Computed properties of Al3GaGe4Se4 (Pm)

This crystal was built from GaGeSe (R-3m; itself a constructed crystal) by replacing 75% of the Ga by Al in an ordered pattern.

Method
We optimised the atoms and lattice with plane-wave r2SCAN+D3(BJ) in our DFT code, keeping the symmetry. We then ran the hybrid HSE06+D3(BJ) (VASP) on the result. For comparison we relaxed it with rVV10 (our DFT code).

Computing times, on virtual CPUs of a shared AMD EPYC server
Method | k-points | One run
r2SCAN+D3(BJ) (our DFT code) | 6×4×2 | 88 s on 1 CPU
rVV10 (our DFT code) | 6×4×2 | 55 s on 1 CPU
TASK (VASP) | 6×4×2 | not given
HSE06+D3(BJ) (VASP) | 3×2×1 | not given
DD-RSH-CAM (VASP) | 3×2×1 | not given
One run is the wall time to compute the 12-atom cell from scratch, at fixed geometry with those k-points, plus any analysis of its bands, orbitals and charges, which differs between methods. One run of DD-RSH-CAM (VASP) leaves out the run for its permittivity.

Structure
The crystal is monoclinic (Pm). Its primitive cell in POSCAR format:
Al3GaGe4Se4
1.0
3.8606 0 0
0 -6.6784 -0.0008
0 2.2249 -11.2254
Al Ga Ge Se
3 1 4 4
Direct
0 0.7483 0.243
0.5 0.2469 0.2431
0 0.2555 0.7614
0.5 0.748 0.7504
0 0.824 0.4606
0.5 0.3164 0.4603
0 0.1828 0.5437
0.5 0.6773 0.5353
0.5 0.1166 0.8522
0 0.6189 0.8527
0.5 0.8823 0.148
0 0.383 0.1491

Stability
At 0 K, rVV10 finds no imaginary vibration at the zone centre.

Properties
Band gap (eV): r2SCAN+D3(BJ) gives 1.01, HSE06+D3(BJ) gives 1.33, rVV10 gives 0.22
Formation energy (eV/atom): r2SCAN+D3(BJ) gives −0.543, rVV10 gives −0.463
Volume per atom (Å³): r2SCAN+D3(BJ) gives 24.12, rVV10 gives 25.30
Bulk modulus (GPa): r2SCAN+D3(BJ) gives 37, rVV10 gives 36
Harmonic-mean hole mass (m_e): r2SCAN+D3(BJ) gives 0.19
Shear modulus (GPa): r2SCAN+D3(BJ) gives 23, rVV10 gives 20

In r2SCAN+D3(BJ) the gap is direct in this ordered cell; the valence edge is mainly Ge p.